Relaxed point defects in LaLuO3 (Pnma)

Each is one defect in a periodic cell, named by the atoms that it adds and removes. Nearby atoms may have rearranged, and its site needn't be the most stable one. Unless it was free, the lattice is the bulk crystal's, which may come from another functional.

One O vacancy (La16Lu16O47, charge +2), relaxed in HSE06:
79
Lattice="0 0 11.6354 -6.0079 -8.3732 5.8177 6.0079 -8.3732 5.8177" pbc="T T T"
Lu 0 -0.004 0.014
Lu -2.989 -4.174 2.957
La -0.297 -2.053 3.024
O 1.176 -3.606 4.033
O -1.818 -3.582 4.698
O -0.331 -6.279 5.088
Lu -0.008 -4.175 5.811
La -2.713 -6.284 5.931
La 3.283 -6.281 5.903
O 0.361 -2.077 6.53
O 1.786 -7.804 6.966
O 1.796 -4.747 6.958
O -4.236 -7.729 7.079
O -1.262 -7.767 7.578
O 4.776 -7.792 7.561
O -1.256 -4.781 7.58
O -2.66 -10.526 7.933
O 3.341 -10.461 8.031
Lu -2.991 -8.612 8.624
La 0.293 -6.276 8.601
Lu 2.984 -8.353 8.713
Lu 2.987 -4.209 8.716
La -0.239 -10.54 8.807
La -0.238 -2.027 8.801
O 2.663 -6.28 9.463
O -4.799 -8.786 9.825
O 1.214 -12.003 9.912
O 1.186 -8.963 9.865
O 1.179 -3.605 9.859
O -1.809 -11.999 10.496
O -1.849 -8.908 10.46
O 4.211 -8.877 10.475
O -1.864 -3.673 10.473
O -0.319 -14.655 10.928
O -0.419 -6.282 10.859
La 2.696 -10.371 11.461
La -3.267 -10.464 11.584
Lu -0.012 -8.374 11.615
Lu -5.978 -8.344 11.638
Lu -0.012 -4.188 11.615
Lu 0.003 -12.562 11.655
La 3.319 -6.281 11.724
La -2.63 -6.275 11.969
O 0.313 -10.465 12.386
O 0.309 -2.099 12.382
O 1.82 -4.746 12.745
O -4.164 -7.822 12.807
O 1.816 -7.813 12.75
O 1.773 -13.217 12.903
O -1.227 -13.143 13.386
O -1.223 -7.762 13.375
O 4.848 -7.82 13.42
O -1.222 -4.801 13.377
O -2.668 -10.474 13.849
O 3.349 -10.41 13.753
La 0.193 -14.661 14.405
Lu 3.013 -12.323 14.444
Lu 3.003 -8.353 14.545
La 0.31 -6.283 14.471
Lu 3.003 -4.208 14.545
Lu -2.989 -8.384 14.59
La -0.298 -10.505 14.662
O -3.305 -6.279 15.264
O 2.671 -6.28 15.262
O 1.209 -12.131 15.651
O 1.178 -8.951 15.673
O -4.793 -8.936 15.727
O -1.804 -12.055 16.301
O -1.816 -8.975 16.332
O 4.205 -8.946 16.304
O -0.268 -14.651 16.716
La -3.316 -10.557 17.279
La 2.739 -10.471 17.401
Lu -0.009 -8.385 17.449
Lu 0.027 -12.585 17.459
O 0.36 -10.479 18.171
O 1.845 -13.106 18.623
O -1.155 -13.108 19.246
La 0.298 -14.652 20.297

One O vacancy (La16Lu16O47, charge +1, atomic moments summing to 0.3 μB), loosely relaxed in HSE06:
79
Lattice="0 0 11.6354 -6.0079 -8.3732 5.8177 6.0079 -8.3732 5.8177" pbc="T T T"
Lu -0.002 -0.005 0.004
Lu -2.999 -4.182 2.935
La -0.3 -2.068 3.012
O 1.173 -3.617 4.027
O -1.826 -3.612 4.695
O -0.325 -6.279 5.088
Lu 0.001 -4.181 5.812
La -2.704 -6.281 5.929
La 3.288 -6.281 5.902
O 0.345 -2.08 6.526
O 1.819 -7.824 6.946
O 1.827 -4.732 6.938
O -4.208 -7.78 7
O -1.203 -7.809 7.584
O 4.806 -7.813 7.583
O -1.192 -4.736 7.595
O -2.672 -10.483 7.977
O 3.335 -10.465 8.016
La 0.274 -6.278 8.636
Lu -2.994 -8.494 8.672
Lu 2.988 -8.364 8.723
Lu 2.992 -4.199 8.721
La -0.27 -10.496 8.808
La -0.266 -2.072 8.798
O 2.663 -6.281 9.454
O -4.822 -8.847 9.83
O 1.188 -12.006 9.878
O 1.179 -8.946 9.862
O 1.174 -3.624 9.856
O -1.821 -12.002 10.502
O -1.841 -8.913 10.491
O 4.192 -8.904 10.494
O -1.846 -3.65 10.501
O -0.33 -14.656 10.921
O -0.355 -6.282 10.906
La 2.701 -10.427 11.509
Lu 0 -12.561 11.643
La -3.282 -10.469 11.572
Lu -5.991 -8.354 11.635
Lu -0.005 -8.38 11.629
Lu -0.004 -4.184 11.63
La 3.304 -6.281 11.721
La -2.65 -6.276 11.877
O 0.319 -10.469 12.372
O 0.318 -2.096 12.373
O 1.806 -13.154 12.821
O -4.168 -7.817 12.784
O 1.824 -7.822 12.756
O 1.83 -4.739 12.754
O -1.196 -13.128 13.407
O -1.207 -7.785 13.391
O 4.84 -7.82 13.417
O -1.203 -4.774 13.394
O -2.672 -10.471 13.836
O 3.336 -10.451 13.799
La 0.232 -14.661 14.425
Lu 3.012 -12.439 14.494
Lu 3.003 -8.363 14.543
La 0.304 -6.281 14.46
Lu 3.002 -4.196 14.546
La -0.3 -10.489 14.645
Lu -3 -8.38 14.571
O -3.325 -6.28 15.277
O 2.675 -6.279 15.262
O 1.186 -12.077 15.652
O -4.819 -8.936 15.698
O 1.174 -8.938 15.665
O -1.82 -12.03 16.316
O -1.821 -8.95 16.327
O 4.188 -8.937 16.314
O -0.308 -14.651 16.713
La -3.309 -10.507 17.324
La 2.718 -10.469 17.387
Lu 0.001 -8.378 17.449
Lu 0.016 -12.576 17.454
O 0.341 -10.476 18.169
O 1.839 -13.116 18.601
O -1.163 -13.106 19.241
La 0.295 -14.652 20.29

One O vacancy (La16Lu16O47, charge -1, atomic moments summing to 0.5 μB), relaxed in HSE06:
79
Lattice="0 0 11.6354 -6.0079 -8.3732 5.8177 6.0079 -8.3732 5.8177" pbc="T T T"
La -0.313 -2.061 3.017
O 1.181 -3.595 4.027
O -1.807 -3.627 4.668
O -0.326 -6.283 5.075
Lu 0.024 -4.201 5.805
La -2.72 -6.276 5.931
La 3.306 -6.288 5.926
O 0.324 -2.088 6.508
O -4.076 -8.004 6.775
O 1.875 -7.88 6.893
O 1.874 -4.701 6.894
O -1.125 -7.888 7.607
O 4.809 -7.838 7.567
O -1.128 -4.677 7.606
O 3.33 -10.47 7.998
O -2.674 -10.449 8.036
Lu 2.989 -12.559 8.732
Lu -2.998 -12.546 8.743
Lu 2.973 -8.379 8.731
Lu -3.002 -8.258 8.728
Lu -3.002 -4.298 8.732
Lu 2.97 -4.182 8.729
La -0.33 -10.413 8.795
La 0.177 -6.28 8.766
La -0.327 -2.138 8.791
O 2.67 -6.28 9.44
O 1.142 -11.985 9.803
O -4.863 -8.805 9.809
O 1.144 -3.662 9.848
O 1.15 -8.897 9.856
O -1.82 -11.971 10.499
O -1.836 -8.887 10.534
O 4.182 -8.944 10.493
O -1.843 -3.659 10.535
O -0.321 -14.653 10.91
O -0.19 -6.277 11.073
La -3.294 -10.443 11.548
Lu 0.006 -12.549 11.611
La 2.718 -10.536 11.6
Lu 6.003 -8.367 11.645
Lu 0.008 -0.011 11.612
Lu 0.011 -8.403 11.669
La 3.258 -6.274 11.729
Lu 0.006 -4.15 11.664
La -2.615 -6.281 11.788
O 0.32 -10.472 12.378
O 0.317 -2.084 12.375
O 1.932 -12.933 12.592
O -4.169 -7.834 12.749
O 1.832 -7.826 12.797
O 1.836 -4.716 12.789
O -1.191 -13.085 13.393
O -1.173 -7.817 13.435
O 4.823 -7.823 13.417
O -1.172 -4.728 13.437
O -2.68 -10.465 13.812
O 3.334 -10.488 13.851
La 0.309 -6.273 14.43
La 0.147 -14.651 14.529
Lu -3.015 -8.374 14.551
Lu 3.008 -8.388 14.558
La -0.315 -10.509 14.652
O -3.366 -6.279 15.279
O 2.675 -6.281 15.284
O 1.133 -12.145 15.621
O -4.867 -8.939 15.618
O 1.19 -8.981 15.669
O -1.836 -12 16.32
O 4.19 -8.958 16.313
O -1.8 -8.947 16.296
O -0.388 -14.655 16.769
La 2.711 -10.476 17.371
La -3.29 -10.4 17.423
Lu 0.021 -8.363 17.437
Lu -0.006 -12.569 17.467
O 0.321 -10.477 18.147
O 1.835 -13.109 18.57
O -1.188 -13.122 19.236
La 0.297 -14.658 20.269

One O vacancy (La16Lu16O47, charge -2, atomic moments summing to 1 μB), relaxed in HSE06:
79
Lattice="0 0 11.6354 -6.0079 -8.3732 5.8177 6.0079 -8.3732 5.8177" pbc="T T T"
La -0.319 -2.075 3.012
O 1.186 -3.604 4.028
O -1.815 -3.648 4.679
O -0.312 -6.283 5.095
Lu 0.033 -4.196 5.808
La -2.713 -6.274 5.938
La 3.314 -6.289 5.947
O 0.318 -2.075 6.489
O -4.071 -8.03 6.762
O 1.886 -7.888 6.888
O 1.881 -4.698 6.891
O -1.072 -7.969 7.638
O 4.819 -7.847 7.572
O -1.078 -4.593 7.637
O 3.313 -10.476 7.982
O -2.671 -10.446 8.06
Lu 2.982 -12.561 8.729
Lu -2.988 -12.545 8.749
Lu 2.973 -8.389 8.733
Lu -3.002 -8.155 8.746
Lu 2.972 -4.173 8.729
La -0.338 -10.391 8.769
La 0.166 -6.277 8.765
Lu -3.006 -4.404 8.755
La -0.34 -2.165 8.767
O 2.672 -6.281 9.424
O 1.122 -11.997 9.782
O -4.872 -8.864 9.794
O 1.138 -3.677 9.847
O 1.146 -8.889 9.856
O -1.817 -11.946 10.501
O 4.177 -8.97 10.49
O -1.855 -8.823 10.561
O -1.863 -3.724 10.563
O -0.326 -14.652 10.909
O -0.154 -6.278 11.095
La -3.309 -10.411 11.52
Lu 0.005 -12.541 11.604
La 2.73 -10.559 11.641
Lu 0.009 -0.017 11.604
Lu 0.016 -8.402 11.676
La 3.23 -6.273 11.716
Lu 0.01 -4.152 11.672
La -2.62 -6.281 11.754
O 0.324 -10.471 12.368
O 0.32 -2.085 12.367
O 1.938 -12.904 12.576
O -4.176 -7.841 12.747
O 1.834 -7.835 12.81
O 1.837 -4.706 12.802
O -1.188 -13.086 13.391
O 4.823 -7.823 13.407
O -1.138 -7.863 13.48
O -1.141 -4.695 13.476
O -2.697 -10.461 13.797
O 3.335 -10.488 13.877
La 0.31 -6.275 14.44
La 0.19 -14.65 14.52
Lu -3.024 -8.373 14.547
La -0.321 -10.48 14.646
Lu 3.02 -8.385 14.564
O -3.383 -6.281 15.263
O 2.687 -6.279 15.295
O 1.115 -12.078 15.598
O -4.883 -8.936 15.6
O 1.196 -8.965 15.671
O -1.842 -11.976 16.315
O 4.191 -8.976 16.318
O -1.808 -8.927 16.308
O -0.49 -14.657 16.739
La 2.697 -10.503 17.341
Lu -0.001 -16.717 17.437
Lu 0.002 -12.593 17.435
Lu 0.03 -8.367 17.441
La -3.277 -10.38 17.461
O 0.316 -10.491 18.125
O 1.826 -13.106 18.574
O -1.188 -13.117 19.223
La 0.295 -14.653 20.265

One O vacancy (La16Lu16O47, charge -3, atomic moments summing to 0.5 μB), loosely relaxed in HSE06:
79
Lattice="0 0 11.6354 -6.0079 -8.3732 5.8177 6.0079 -8.3732 5.8177" pbc="T T T"
La -0.318 -2.087 3.017
O 1.19 -3.616 4.03
O -1.807 -3.649 4.675
O -0.299 -6.281 5.091
Lu 0.035 -4.2 5.813
La -2.712 -6.272 5.932
La 3.315 -6.287 5.946
O 0.303 -2.076 6.489
O -4.045 -8.047 6.734
O 1.908 -7.915 6.853
O 1.905 -4.669 6.857
O 4.803 -7.84 7.543
O -1.066 -7.995 7.643
O -1.07 -4.561 7.64
O 3.308 -10.474 7.976
O -2.668 -10.464 8.066
Lu -2.981 -12.544 8.75
Lu 2.962 -8.392 8.724
Lu 2.953 -4.154 8.719
La -0.368 -10.352 8.774
Lu -3.017 -8.043 8.772
La 0.116 -6.276 8.796
Lu -3.013 -4.502 8.775
La -0.37 -2.177 8.762
O 2.718 -6.273 9.406
O 1.129 -11.971 9.775
O -4.859 -8.91 9.818
O 1.133 -8.847 9.849
O 1.119 -3.694 9.835
O -1.805 -11.925 10.49
O 4.189 -8.966 10.467
O -1.86 -8.794 10.582
O -1.878 -3.747 10.588
O -0.329 -14.645 10.9
O -0.09 -6.272 11.157
La -3.321 -10.399 11.498
Lu 0.018 -12.534 11.584
La 2.747 -10.574 11.661
Lu 0.02 -8.404 11.691
La -2.59 -6.277 11.682
La 3.207 -6.267 11.701
Lu 0.013 -4.138 11.68
O 0.337 -10.471 12.367
O 0.33 -2.074 12.366
O 1.966 -12.879 12.541
O -4.178 -7.851 12.744
O 1.846 -7.839 12.813
O 1.847 -4.689 12.802
O -1.195 -13.048 13.368
O 4.828 -7.839 13.411
O -1.108 -7.887 13.513
O -1.107 -4.65 13.511
O -2.704 -10.451 13.789
O 3.332 -10.472 13.882
La 0.318 -6.265 14.433
Lu -3.024 -8.365 14.535
La 0.07 -14.629 14.564
La -0.321 -10.48 14.646
Lu 3.023 -8.386 14.566
O -3.396 -6.276 15.258
O 2.69 -6.279 15.296
O 1.106 -12.068 15.61
O -4.891 -8.927 15.583
O 1.2 -8.969 15.676
O -1.841 -11.979 16.302
O 4.2 -8.986 16.313
O -1.807 -8.917 16.307
O -0.506 -14.655 16.776
La 2.686 -10.507 17.33
Lu 0.011 -16.717 17.434
Lu 0.004 -12.587 17.445
Lu -5.988 -8.387 17.411
Lu 0.029 -8.361 17.444
La -3.261 -10.357 17.49
O 0.298 -10.486 18.127
O 1.825 -13.084 18.567
O -1.194 -13.129 19.223
La 0.299 -14.665 20.248
Lu 2.98 -12.563 20.353

One O vacancy (La16Lu16O47, charge -4), relaxed in HSE06:
79
Lattice="0 0 11.6354 -6.0079 -8.3732 5.8177 6.0079 -8.3732 5.8177" pbc="T T T"
La -0.333 -2.107 3.019
O 1.184 -3.646 4.026
O -1.829 -3.67 4.697
O -0.293 -6.281 5.111
Lu 0.024 -8.365 5.818
Lu 0.028 -4.196 5.819
La -2.722 -6.276 5.986
La 3.316 -6.289 5.965
O 0.293 -2.063 6.466
O -4.096 -8.039 6.773
O 1.899 -7.917 6.864
O 1.898 -4.664 6.863
O 4.796 -7.87 7.548
O -1.059 -8.013 7.666
O -1.063 -4.547 7.662
O 3.283 -10.491 7.976
O -2.649 -10.476 8.07
Lu -2.97 -12.553 8.744
La -0.35 -10.383 8.738
Lu 2.971 -8.401 8.729
Lu 2.973 -4.161 8.725
La -0.35 -2.177 8.74
Lu -3 -8.015 8.812
La 0.119 -6.273 8.805
Lu -3.004 -4.54 8.817
O 2.657 -6.281 9.392
O 1.111 -12.001 9.771
O -4.836 -8.978 9.804
O 1.124 -3.696 9.842
O 1.134 -8.878 9.854
O -1.812 -11.925 10.489
O 4.186 -9.003 10.465
O -1.869 -8.788 10.63
O -1.875 -3.758 10.625
O -0.363 -14.65 10.888
O -0.06 -6.279 11.174
La -3.339 -10.397 11.492
Lu 0.003 -12.532 11.595
Lu 0.008 -0.025 11.595
La 2.747 -10.581 11.684
Lu 0.018 -8.414 11.689
La -2.588 -6.282 11.713
La 3.189 -6.273 11.682
Lu 0.013 -4.141 11.688
O 0.336 -10.475 12.374
O 0.33 -2.08 12.373
O 1.919 -12.893 12.573
O -4.194 -7.853 12.761
O 1.855 -7.865 12.807
O 1.853 -4.681 12.804
O -1.202 -13.064 13.372
O 4.83 -7.811 13.374
O -1.087 -4.633 13.547
O -1.074 -7.942 13.561
O -2.725 -10.449 13.793
O 3.358 -10.459 13.887
La 0.278 -14.655 14.408
Lu -3.037 -8.359 14.544
La 0.328 -6.28 14.452
La -0.335 -10.44 14.65
Lu 3.042 -8.378 14.559
O -3.421 -6.282 15.276
O 2.699 -6.279 15.298
O 1.149 -11.963 15.605
O -4.888 -8.939 15.593
O 1.193 -8.916 15.667
O -1.834 -11.942 16.29
O 4.2 -9.001 16.303
O -1.829 -8.895 16.333
O -0.618 -14.657 16.649
La 2.668 -10.518 17.314
Lu 0.029 -16.652 17.37
Lu 0.032 -12.658 17.365
La -3.263 -10.356 17.506
O 0.294 -10.501 18.099
O 1.804 -13.098 18.592
O -1.186 -13.124 19.189
La 0.294 -14.647 20.243
Lu 2.971 -12.576 20.361
